Relaxed surfaces of PdMoIr (P2/m)

Miller indices refer to the conventional cell with roughly a = 4.8 Å, b = 2.8 Å, c = 13.4 Å, beta = 90.2°. A slab's termination, or an adsorbate's site, needn't be the most stable one. Unless it was free, the lattice is the bulk crystal's, which may come from another functional.

A (001) slab (4 Ir, 4 Mo and 4 Pd atoms), relaxed in r2SCAN:
12
Lattice="2.7715 0 0 0 4.8109 0 0 0 25.6037" pbc="T T F"
Pd 0 0.666 7.304
Pd 1.386 3.109 7.316
Ir 1.386 1.513 9.545
Mo 0 3.933 9.519
Mo 0 0.754 11.669
Ir 1.386 3.191 11.684
Ir 1.386 1.478 13.919
Mo 0 3.915 13.935
Mo 0 0.736 16.085
Ir 1.386 3.156 16.059
Pd 1.386 1.56 18.288
Pd 0 4.003 18.3
